Relaxed structures: In0.25Ga0.75As/Al0.1875Ga0.8125As0.625P0.375 on GaAs(001)

Each layer is strained to the substrate's lattice, and an alloy is one quasirandom cell.

A superlattice of the two layers (Al5As41Ga36In7P7), relaxed in r2SCAN:
96
Lattice="7.9917 0 0 0 7.9917 0 0 0 34.0927" pbc="T T T"
In 7.951 0.039 0.722
Ga 7.948 3.952 0.707
Ga 4.048 0.007 0.755
Ga 4.036 3.989 0.757
As 1.982 3.984 2.05
As 2.09 0.004 2.141
As 6.004 3.976 2.234
As 5.917 0.013 2.322
In 2.01 2.02 3.716
Ga 5.978 2.013 3.731
In 1.999 5.965 3.698
Ga 5.988 5.973 3.674
As 7.902 1.997 5.231
As 4.103 5.978 5.196
As 7.88 5.99 5.194
As 4.083 2.007 5.251
Ga 4.043 4.014 6.615
Ga 7.937 4.009 6.62
Ga 4.046 7.968 6.615
Ga 7.94 7.973 6.619
As 2.008 4.082 7.943
As 1.999 7.901 7.961
As 5.991 -0.001 8.094
As 5.976 3.996 8.075
In 2.02 2.007 9.486
Ga 5.976 2.011 9.485
Ga 2.019 5.978 9.465
Ga 5.981 5.981 9.478
As 7.983 5.911 10.842
As 7.884 2.086 10.944
As 4.017 5.994 10.926
As 4.107 1.991 11.023
Ga 4.047 4.016 12.382
Ga 7.928 4.027 12.38
Ga 4.062 7.966 12.397
In 7.929 7.964 12.406
As 1.991 4.005 13.675
As 2.1 7.986 13.78
As 5.984 4.025 13.901
As 5.897 7.97 14.008
In 2.011 2.032 15.33
Ga 5.969 2.028 15.352
In 2.02 5.962 15.351
Ga 5.961 5.969 15.404
As 7.9 2.001 16.839
As 4.077 2.017 16.881
As 4.069 5.973 16.926
As 7.908 5.993 16.859
Al 7.961 0.005 18.249
Al 4.019 0.016 18.277
Ga 4.02 3.977 18.313
Ga 7.959 3.993 18.252
As 1.984 0.014 19.646
As 6.001 0.012 19.689
As 1.977 3.984 19.662
As 6.008 3.986 19.707
Ga 1.949 1.997 21.1
Ga 6.039 1.996 21.108
Ga 1.99 5.995 21.059
Ga 6 5.997 21.071
As 4.002 1.999 22.465
P 7.981 1.996 22.458
As 4.002 5.994 22.464
As 7.985 5.995 22.473
Al 7.947 0.053 23.818
Ga 7.948 3.942 23.817
Ga 4.042 0.002 23.868
Ga 4.042 3.995 23.868
As 1.981 0.016 25.188
P 6.012 0.015 25.192
As 1.983 3.982 25.196
P 6.011 3.983 25.196
Ga 6.001 1.998 26.536
Ga 6.046 5.994 26.495
Ga 1.995 1.997 26.606
Ga 1.945 5.996 26.562
P 4.011 1.988 27.872
P 7.981 1.998 27.89
As 4.009 6.004 27.879
P 7.978 5.998 27.89
Al 7.989 0.004 29.205
Al 4.001 0.055 29.247
Ga 4.001 3.942 29.198
Ga 7.989 3.996 29.192
As 1.986 0.019 30.637
As 6.009 0.021 30.624
As 2.008 3.985 30.599
As 5.988 3.984 30.587
Ga 6.035 2.022 32.025
Ga 2.022 5.979 32.013
Ga 5.98 5.981 31.973
Ga 1.963 2.022 32.06
As 7.973 5.903 33.349
As 4.024 2.002 33.429
P 7.973 2.091 33.36
As 4.028 5.992 33.437
